Relaxed structures from a DFT study of the etch step (*Ge)2(*SiH)SiH + H2O2(g) → (*Ge)2SiH(OH) + *SiH(OH) (H2O2 breaking the Si-Si dimer bond; Ge in place of two of the site's Si neighbours) on Si(100)-(2×1), with one H on each dimer atom

They can include metastable forms and reference structures, such as a clean host or a free molecule. Learned potentials proposed many of the starting structures, and made any amorphous part.

A slab (Ge2H26O2Si54), relaxed in r2SCAN+rVV10 with the first 32 atoms held:
84
Lattice="10.8715 0 0 0 10.8715 0 0 0 25" pbc="T T F"
H 0.806 0.806 6.005
H 6.239 0.804 6
H 1.912 1.912 6.005
H 7.35 1.914 6
H 3.524 3.524 6.005
H 8.957 3.522 6
H 4.63 4.63 6.005
H 10.068 4.632 6
H 0.804 6.239 6
H 6.242 6.242 6.005
H 7.348 7.348 6.005
H 1.914 7.35 6
H 3.522 8.957 6
H 8.959 8.959 6.005
H 4.632 10.068 6
H 10.066 10.066 6.005
Si 0 0 6.928
Si 5.436 0 6.928
Si 2.718 2.718 6.928
Si 8.154 2.718 6.928
Si 0 5.436 6.928
Si 5.436 5.436 6.928
Si 2.718 8.154 6.928
Si 8.154 8.154 6.928
Si 4.077 1.359 8.287
Si 9.513 1.359 8.287
Si 1.359 4.077 8.287
Si 6.795 4.077 8.287
Si 4.077 6.795 8.287
Si 9.513 6.795 8.287
Si 1.359 9.513 8.287
Si 6.795 9.513 8.287
Si 8.128 0.025 9.643
Si 5.459 2.693 9.645
Si 10.851 2.741 9.645
Si 8.178 5.413 9.642
Si 2.697 5.455 9.645
Si 0.021 8.132 9.64
Si 5.412 8.177 9.644
Si 2.741 10.851 9.643
Si 1.363 1.361 10.922
Si 4.078 4.072 10.923
Si 6.796 6.794 10.915
Si 9.51 9.512 10.913
Si 6.793 1.358 11.089
Si 9.512 4.076 11.083
Si 1.357 6.795 11.076
Si 4.077 9.518 11.083
Si 10.867 0.001 12.226
Si 2.733 2.705 12.245
Si 5.45 5.424 12.228
Si 8.15 8.157 12.231
Si 5.434 0 12.496
Si 8.156 2.719 12.486
Si 10.857 5.453 12.476
Si 2.699 8.17 12.467
Si 9.581 1.272 13.721
Si 6.722 4.15 13.727
Ge 4.151 6.735 13.747
Si 9.432 6.878 13.722
Si 6.876 9.438 13.729
Si 1.274 9.592 13.715
Si 4.004 1.43 13.75
Ge 1.42 4.005 13.769
Si 7.659 5.937 14.947
Si 10.365 8.662 14.941
Si 8.661 10.363 14.945
Si 2.214 0.48 14.959
Si 0.489 2.158 14.967
Si 4.958 3.207 14.973
Si 3.261 4.907 14.993
Si 5.981 7.659 14.972
H 2.577 0.057 16.341
H 8.051 5.551 16.336
H 10.749 8.282 16.333
H 8.285 10.747 16.338
H 0.077 2.521 16.36
H 5.378 2.833 16.352
H 2.895 5.339 16.381
H 5.606 8.034 16.368
O 2.757 2.645 17.413
H 1.83 2.622 17.689
H 3.426 4.338 17.891
O 3.323 3.527 18.414

A slab (Ge2H26O2Si54), relaxed in r2SCAN+rVV10 with the first 32 atoms held:
84
Lattice="10.8715 0 0 0 10.8715 0 0 0 25" pbc="T T F"
H 0.806 0.806 6.005
H 6.239 0.804 6
H 1.912 1.912 6.005
H 7.35 1.914 6
H 3.524 3.524 6.005
H 8.957 3.522 6
H 4.63 4.63 6.005
H 10.068 4.632 6
H 0.804 6.239 6
H 6.242 6.242 6.005
H 7.348 7.348 6.005
H 1.914 7.35 6
H 3.522 8.957 6
H 8.959 8.959 6.005
H 4.632 10.068 6
H 10.066 10.066 6.005
Si 0 0 6.928
Si 5.436 0 6.928
Si 2.718 2.718 6.928
Si 8.154 2.718 6.928
Si 0 5.436 6.928
Si 5.436 5.436 6.928
Si 2.718 8.154 6.928
Si 8.154 8.154 6.928
Si 4.077 1.359 8.287
Si 9.513 1.359 8.287
Si 1.359 4.077 8.287
Si 6.795 4.077 8.287
Si 4.077 6.795 8.287
Si 9.513 6.795 8.287
Si 1.359 9.513 8.287
Si 6.795 9.513 8.287
Si 8.128 0.025 9.643
Si 5.459 2.693 9.644
Si 10.851 2.741 9.645
Si 8.177 5.413 9.642
Si 2.697 5.455 9.645
Si 0.021 8.132 9.64
Si 5.412 8.177 9.645
Si 2.741 10.851 9.643
Si 1.364 1.362 10.922
Si 4.079 4.072 10.923
Si 6.795 6.793 10.916
Si 9.509 9.513 10.913
Si 6.793 1.358 11.089
Si 9.512 4.077 11.083
Si 1.357 6.795 11.076
Si 4.077 9.518 11.083
Si 10.867 0.001 12.226
Si 2.732 2.707 12.244
Si 5.448 5.424 12.23
Si 8.149 8.157 12.231
Si 5.433 0 12.495
Si 8.154 2.72 12.487
Si 10.859 5.452 12.476
Si 2.701 8.167 12.468
Si 9.58 1.272 13.72
Si 4.006 1.434 13.749
Si 6.719 4.148 13.729
Si 9.432 6.877 13.72
Si 6.874 9.437 13.73
Si 1.274 9.59 13.713
Ge 1.429 4.012 13.77
Ge 4.145 6.727 13.751
Si 7.658 5.937 14.944
Si 10.365 8.661 14.939
Si 8.661 10.361 14.942
Si 2.215 0.481 14.951
Si 0.492 2.162 14.957
Si 4.95 3.215 14.977
Si 3.254 4.915 15.023
Si 5.977 7.656 14.97
H 2.575 0.059 16.336
H 5.387 2.82 16.346
H 8.055 5.555 16.333
H 10.749 8.282 16.332
H 8.287 10.745 16.336
H 0.085 2.519 16.356
H 2.882 5.337 16.4
H 5.606 8.026 16.369
O 2.739 2.65 17.427
H 1.796 2.753 17.62
O 3.32 3.561 18.398
H 3.804 2.931 18.949

A slab (Ge2H26O2Si54), relaxed in r2SCAN+rVV10 with the first 32 atoms held:
84
Lattice="10.8715 0 0 0 10.8715 0 0 0 25" pbc="T T F"
H 0.806 0.806 6.005
H 6.239 0.804 6
H 1.912 1.912 6.005
H 7.35 1.914 6
H 3.524 3.524 6.005
H 8.957 3.522 6
H 4.63 4.63 6.005
H 10.068 4.632 6
H 0.804 6.239 6
H 6.242 6.242 6.005
H 7.348 7.348 6.005
H 1.914 7.35 6
H 3.522 8.957 6
H 8.959 8.959 6.005
H 4.632 10.068 6
H 10.066 10.066 6.005
Si 0 0 6.928
Si 5.436 0 6.928
Si 2.718 2.718 6.928
Si 8.154 2.718 6.928
Si 0 5.436 6.928
Si 5.436 5.436 6.928
Si 2.718 8.154 6.928
Si 8.154 8.154 6.928
Si 4.077 1.359 8.287
Si 9.513 1.359 8.287
Si 1.359 4.077 8.287
Si 6.795 4.077 8.287
Si 4.077 6.795 8.287
Si 9.513 6.795 8.287
Si 1.359 9.513 8.287
Si 6.795 9.513 8.287
Si 8.129 0.025 9.643
Si 5.46 2.695 9.644
Si 10.848 2.742 9.644
Si 8.174 5.413 9.643
Si 2.698 5.457 9.645
Si 0.023 8.132 9.64
Si 5.412 8.175 9.645
Si 2.741 10.847 9.642
Si 1.36 1.358 10.916
Si 4.081 4.076 10.923
Si 6.792 6.791 10.921
Si 9.514 9.515 10.913
Si 6.795 1.36 11.088
Si 9.508 4.077 11.083
Si 1.359 6.798 11.078
Si 4.076 9.512 11.084
Si 10.868 0.004 12.232
Si 2.728 2.706 12.229
Si 5.442 5.428 12.244
Si 8.152 8.158 12.225
Si 8.156 2.718 12.492
Si 10.859 5.452 12.468
Si 2.702 8.166 12.479
Si 5.436 10.868 12.486
Si 9.586 1.277 13.73
Si 4.001 1.427 13.725
Si 6.725 4.153 13.74
Si 9.439 6.882 13.714
Si 6.879 9.439 13.72
Si 1.277 9.593 13.723
Ge 1.425 4.006 13.751
Ge 4.146 6.731 13.778
Si 2.214 0.497 14.95
Si 4.934 3.21 14.949
Si 7.665 5.951 14.942
Si 10.364 8.663 14.943
Si 8.66 10.362 14.943
Si 0.493 2.176 14.971
Si 3.233 4.907 15.021
Si 5.984 7.673 14.979
H 2.602 0.106 16.338
H 5.339 2.764 16.323
H 8.089 5.57 16.327
H 10.742 8.277 16.335
H 8.276 10.731 16.337
H 0.117 2.548 16.366
H 2.826 5.251 16.411
H 5.639 8.081 16.371
O 5.37 5.551 17.422
H 6.293 5.67 17.69
H 4.901 3.783 17.876
O 4.917 4.592 18.412

A slab (Ge2H26O2Si54), relaxed in r2SCAN+rVV10 with the first 32 atoms held:
84
Lattice="10.8715 0 0 0 10.8715 0 0 0 25" pbc="T T F"
H 0.806 0.806 6.005
H 6.239 0.804 6
H 1.912 1.912 6.005
H 7.35 1.914 6
H 3.524 3.524 6.005
H 8.957 3.522 6
H 4.63 4.63 6.005
H 10.068 4.632 6
H 0.804 6.239 6
H 6.242 6.242 6.005
H 7.348 7.348 6.005
H 1.914 7.35 6
H 3.522 8.957 6
H 8.959 8.959 6.005
H 4.632 10.068 6
H 10.066 10.066 6.005
Si 0 0 6.928
Si 5.436 0 6.928
Si 2.718 2.718 6.928
Si 8.154 2.718 6.928
Si 0 5.436 6.928
Si 5.436 5.436 6.928
Si 2.718 8.154 6.928
Si 8.154 8.154 6.928
Si 4.077 1.359 8.287
Si 9.513 1.359 8.287
Si 1.359 4.077 8.287
Si 6.795 4.077 8.287
Si 4.077 6.795 8.287
Si 9.513 6.795 8.287
Si 1.359 9.513 8.287
Si 6.795 9.513 8.287
Si 8.129 0.025 9.643
Si 5.46 2.695 9.644
Si 10.849 2.741 9.644
Si 8.175 5.413 9.642
Si 2.698 5.457 9.645
Si 0.022 8.132 9.64
Si 5.412 8.174 9.645
Si 2.741 10.848 9.642
Si 1.361 1.359 10.917
Si 4.08 4.075 10.923
Si 6.793 6.791 10.921
Si 9.513 9.515 10.914
Si 6.795 1.36 11.088
Si 9.509 4.077 11.083
Si 1.359 6.798 11.077
Si 4.077 9.513 11.083
Si 10.869 0.003 12.231
Si 2.729 2.705 12.231
Si 5.448 5.422 12.241
Si 8.15 8.159 12.227
Si 8.156 2.718 12.492
Si 10.858 5.453 12.469
Si 2.701 8.167 12.478
Si 5.433 10.87 12.487
Si 9.588 1.277 13.728
Si 4.004 1.432 13.729
Si 6.718 4.142 13.742
Si 9.437 6.882 13.714
Si 6.878 9.444 13.722
Si 1.276 9.594 13.724
Ge 1.421 4.004 13.754
Ge 4.147 6.728 13.769
Si 7.662 5.944 14.934
Si 10.361 8.664 14.943
Si 8.66 10.366 14.944
Si 2.216 0.496 14.95
Si 0.492 2.173 14.974
Si 4.945 3.196 14.978
Si 3.247 4.893 15.008
Si 5.987 7.668 14.972
H 2.601 0.103 16.338
H 5.34 2.769 16.348
H 8.102 5.561 16.315
H 10.738 8.278 16.335
H 8.278 10.745 16.337
H 0.111 2.546 16.368
H 2.843 5.268 16.396
H 5.636 8.07 16.368
O 5.279 5.427 17.506
H 4.738 6.23 17.519
H 7.078 5.88 17.825
O 6.329 5.801 18.436

A slab (Ge2H26O2Si54), relaxed in r2SCAN+rVV10 with the first 32 atoms held:
84
Lattice="10.8715 0 0 0 10.8715 0 0 0 25" pbc="T T F"
H 0.806 0.806 6.005
H 6.239 0.804 6
H 1.912 1.912 6.005
H 7.35 1.914 6
H 3.524 3.524 6.005
H 8.957 3.522 6
H 4.63 4.63 6.005
H 10.068 4.632 6
H 0.804 6.239 6
H 6.242 6.242 6.005
H 7.348 7.348 6.005
H 1.914 7.35 6
H 3.522 8.957 6
H 8.959 8.959 6.005
H 4.632 10.068 6
H 10.066 10.066 6.005
Si 0 0 6.928
Si 5.436 0 6.928
Si 2.718 2.718 6.928
Si 8.154 2.718 6.928
Si 0 5.436 6.928
Si 5.436 5.436 6.928
Si 2.718 8.154 6.928
Si 8.154 8.154 6.928
Si 4.077 1.359 8.287
Si 9.513 1.359 8.287
Si 1.359 4.077 8.287
Si 6.795 4.077 8.287
Si 4.077 6.795 8.287
Si 9.513 6.795 8.287
Si 1.359 9.513 8.287
Si 6.795 9.513 8.287
Si 8.13 0.024 9.643
Si 5.463 2.69 9.646
Si 10.869 2.734 9.644
Si 8.156 5.421 9.642
Si 2.695 5.459 9.646
Si 0.02 8.134 9.639
Si 5.419 8.157 9.644
Si 2.733 10.869 9.642
Si 4.08 4.074 10.919
Si 9.511 9.514 10.916
Si 1.388 1.387 10.964
Si 9.507 4.075 11.036
Si 6.766 6.766 10.964
Si 4.079 9.518 11.037
Si 6.799 1.354 11.09
Si 1.353 6.8 11.076
Si 0.002 0.008 12.232
Si 8.145 8.152 12.232
Si 2.779 2.743 12.302
Si 5.41 5.375 12.302
Si 10.824 5.444 12.434
Si 2.709 8.199 12.436
Si 8.185 2.729 12.458
Si 5.425 10.841 12.459
Si 9.588 1.281 13.721
Si 6.759 4.112 13.749
Si 9.43 6.872 13.714
Si 6.872 9.436 13.721
Si 1.282 9.595 13.715
Si 4.043 1.397 13.75
Ge 1.382 4.028 13.757
Ge 4.132 6.775 13.759
Si 10.36 8.665 14.924
Si 8.662 10.363 14.93
Si 2.223 0.489 14.955
Si 0.493 2.167 14.977
Si 7.666 5.932 14.955
Si 5.989 7.663 14.984
Si 5.607 2.55 15.098
Si 2.535 5.628 15.086
H 6.631 1.52 15.433
H 1.509 6.624 15.514
H 2.581 0.092 16.349
H 8.066 5.571 16.347
H 10.723 8.302 16.326
H 8.304 10.72 16.334
H 0.115 2.531 16.376
H 5.626 8.044 16.381
O 5.072 3.093 16.544
O 3.212 5.033 16.498
H 4.408 3.807 16.556
H 2.653 5.051 17.28

A slab (Ge2H26O2Si54), relaxed in r2SCAN+rVV10 with the first 32 atoms held:
84
Lattice="10.8715 0 0 0 10.8715 0 0 0 25" pbc="T T F"
H 0.806 0.806 6.006
H 6.239 0.804 6
H 1.912 1.912 6.006
H 7.35 1.914 6
H 3.524 3.524 6.006
H 8.957 3.522 6
H 4.63 4.63 6.006
H 10.068 4.632 6
H 0.804 6.239 6
H 6.242 6.242 6.006
H 7.348 7.348 6.006
H 1.914 7.35 6
H 3.522 8.957 6
H 8.959 8.959 6.006
H 4.632 10.068 6
H 10.066 10.066 6.006
Si 0 0 6.928
Si 5.436 0 6.928
Si 2.718 2.718 6.928
Si 8.154 2.718 6.928
Si 0 5.436 6.928
Si 5.436 5.436 6.928
Si 2.718 8.154 6.928
Si 8.154 8.154 6.928
Si 4.077 1.359 8.287
Si 9.513 1.359 8.287
Si 1.359 4.077 8.287
Si 6.795 4.077 8.287
Si 4.077 6.795 8.287
Si 9.513 6.795 8.287
Si 1.359 9.513 8.287
Si 6.795 9.513 8.287
Si 8.132 0.022 9.642
Si 5.463 2.691 9.645
Si 10.869 2.734 9.644
Si 8.156 5.421 9.642
Si 2.694 5.46 9.647
Si 0.022 8.132 9.64
Si 5.419 8.158 9.645
Si 2.733 10.869 9.643
Si 4.08 4.074 10.918
Si 9.513 9.512 10.916
Si 1.389 1.388 10.965
Si 9.513 4.08 11.035
Si 6.765 6.767 10.964
Si 4.074 9.514 11.039
Si 6.799 1.355 11.086
Si 1.354 6.8 11.08
Si 0.004 0.006 12.231
Si 8.147 8.151 12.231
Si 2.768 2.756 12.302
Si 5.398 5.387 12.3
Si 8.193 2.724 12.449
Si 10.832 5.44 12.44
Si 2.715 8.192 12.444
Si 5.43 10.836 12.454
Si 9.592 1.28 13.719
Si 4.022 1.382 13.733
Si 6.772 4.126 13.724
Si 9.435 6.873 13.713
Si 6.872 9.432 13.721
Si 1.282 9.591 13.714
Ge 1.394 4.042 13.777
Ge 4.11 6.754 13.78
Si 10.361 8.664 14.928
Si 8.664 10.362 14.925
Si 2.21 0.488 14.961
Si 0.49 2.177 14.977
Si 5.611 2.54 15.017
Si 7.664 5.941 14.951
Si 5.976 7.661 14.977
Si 2.535 5.612 15.167
H 6.637 1.537 15.433
H 1.518 6.64 15.518
H 2.587 0.092 16.35
H 8.056 5.56 16.343
H 10.72 8.304 16.331
H 8.302 10.725 16.327
H 0.104 2.524 16.376
O 4.95 3.128 16.445
H 5.634 8.042 16.378
H 3.747 4.329 16.573
O 3.083 5.046 16.595
H 5.553 3.179 17.192

A slab (Ge2H26O2Si54), relaxed in r2SCAN+rVV10 with the first 32 atoms held:
84
Lattice="10.8715 0 0 0 10.8715 0 0 0 25" pbc="T T F"
H 0.806 0.806 6.005
H 6.239 0.804 6
H 1.912 1.912 6.005
H 7.35 1.914 6
H 3.524 3.524 6.005
H 8.957 3.522 6
H 4.63 4.63 6.005
H 10.068 4.632 6
H 0.804 6.239 6
H 6.242 6.242 6.005
H 7.348 7.348 6.005
H 1.914 7.35 6
H 3.522 8.957 6
H 8.959 8.959 6.005
H 4.632 10.068 6
H 10.066 10.066 6.005
Si 0 0 6.928
Si 5.436 0 6.928
Si 2.718 2.718 6.928
Si 8.154 2.718 6.928
Si 0 5.436 6.928
Si 5.436 5.436 6.928
Si 2.718 8.154 6.928
Si 8.154 8.154 6.928
Si 4.077 1.359 8.287
Si 9.513 1.359 8.287
Si 1.359 4.077 8.287
Si 6.795 4.077 8.287
Si 4.077 6.795 8.287
Si 9.513 6.795 8.287
Si 1.359 9.513 8.287
Si 6.795 9.513 8.287
Si 8.131 0.022 9.642
Si 5.462 2.691 9.645
Si 10.869 2.734 9.644
Si 8.156 5.421 9.642
Si 2.694 5.46 9.647
Si 0.022 8.132 9.639
Si 5.419 8.158 9.645
Si 2.733 10.869 9.643
Si 4.08 4.074 10.918
Si 9.513 9.512 10.916
Si 1.389 1.388 10.965
Si 9.513 4.079 11.034
Si 6.765 6.767 10.964
Si 4.074 9.514 11.04
Si 6.799 1.354 11.086
Si 1.354 6.8 11.079
Si 0.004 0.006 12.231
Si 8.146 8.15 12.232
Si 2.767 2.756 12.303
Si 5.398 5.387 12.3
Si 8.194 2.723 12.448
Si 10.831 5.439 12.439
Si 2.715 8.191 12.445
Si 5.429 10.836 12.456
Si 9.592 1.279 13.72
Si 4.021 1.383 13.736
Si 6.772 4.125 13.722
Si 9.435 6.872 13.713
Si 6.872 9.432 13.722
Si 1.282 9.591 13.715
Ge 1.392 4.042 13.776
Ge 4.109 6.753 13.782
Si 7.664 5.94 14.95
Si 10.361 8.664 14.929
Si 8.663 10.361 14.926
Si 2.209 0.488 14.963
Si 0.489 2.177 14.977
Si 5.616 2.537 15.015
Si 5.976 7.66 14.977
Si 2.535 5.607 15.168
H 6.645 1.532 15.42
H 1.521 6.636 15.525
H 8.054 5.558 16.342
H 10.72 8.303 16.331
H 8.303 10.724 16.328
H 2.585 0.091 16.352
H 0.102 2.526 16.376
O 4.961 3.123 16.447
H 5.635 8.041 16.379
H 3.743 4.312 16.567
O 3.084 5.033 16.593
H 5.59 3.264 17.161

A slab (Ge2H26O2Si54), relaxed in r2SCAN+rVV10 with the first 32 atoms held:
84
Lattice="10.8715 0 0 0 10.8715 0 0 0 25" pbc="T T F"
H 0.806 0.806 6.005
H 6.239 0.804 6
H 1.912 1.912 6.005
H 7.35 1.914 6
H 3.524 3.524 6.005
H 8.957 3.522 6
H 4.63 4.63 6.005
H 10.068 4.632 6
H 0.804 6.239 6
H 6.242 6.242 6.005
H 7.348 7.348 6.005
H 1.914 7.35 6
H 3.522 8.957 6
H 8.959 8.959 6.005
H 4.632 10.068 6
H 10.066 10.066 6.005
Si 0 0 6.928
Si 5.436 0 6.928
Si 2.718 2.718 6.928
Si 8.154 2.718 6.928
Si 0 5.436 6.928
Si 5.436 5.436 6.928
Si 2.718 8.154 6.928
Si 8.154 8.154 6.928
Si 4.077 1.359 8.287
Si 9.513 1.359 8.287
Si 1.359 4.077 8.287
Si 6.795 4.077 8.287
Si 4.077 6.795 8.287
Si 9.513 6.795 8.287
Si 1.359 9.513 8.287
Si 6.795 9.513 8.287
Si 8.13 0.024 9.642
Si 5.463 2.69 9.646
Si 10.868 2.734 9.645
Si 8.157 5.421 9.642
Si 2.695 5.459 9.646
Si 0.02 8.134 9.639
Si 5.42 8.157 9.644
Si 2.733 10.87 9.642
Si 4.08 4.074 10.919
Si 9.511 9.514 10.916
Si 1.388 1.388 10.965
Si 9.508 4.075 11.038
Si 6.767 6.765 10.964
Si 4.079 9.518 11.035
Si 6.799 1.355 11.09
Si 1.354 6.8 11.076
Si 0.002 0.009 12.232
Si 8.146 8.151 12.232
Si 2.78 2.743 12.302
Si 5.411 5.374 12.3
Si 10.827 5.444 12.437
Si 2.71 8.201 12.434
Si 8.184 2.728 12.459
Si 5.425 10.84 12.457
Si 9.589 1.281 13.721
Si 4.041 1.393 13.748
Si 6.756 4.111 13.75
Si 9.43 6.872 13.715
Si 6.873 9.437 13.721
Si 1.281 9.595 13.713
Ge 1.379 4.02 13.761
Ge 4.127 6.771 13.755
Si 10.36 8.665 14.924
Si 8.663 10.363 14.93
Si 2.221 0.487 14.955
Si 0.491 2.164 14.985
Si 7.665 5.93 14.954
Si 5.986 7.659 14.975
Si 5.601 2.547 15.098
Si 2.524 5.622 15.085
H 6.632 1.525 15.438
H 1.528 6.65 15.504
H 2.584 0.086 16.347
H 8.061 5.572 16.348
H 10.724 8.302 16.326
H 8.304 10.721 16.333
H 0.109 2.527 16.381
H 5.621 8.037 16.375
O 5.052 3.084 16.54
H 4.332 3.742 16.548
O 3.113 4.947 16.501
H 3.187 5.54 17.253
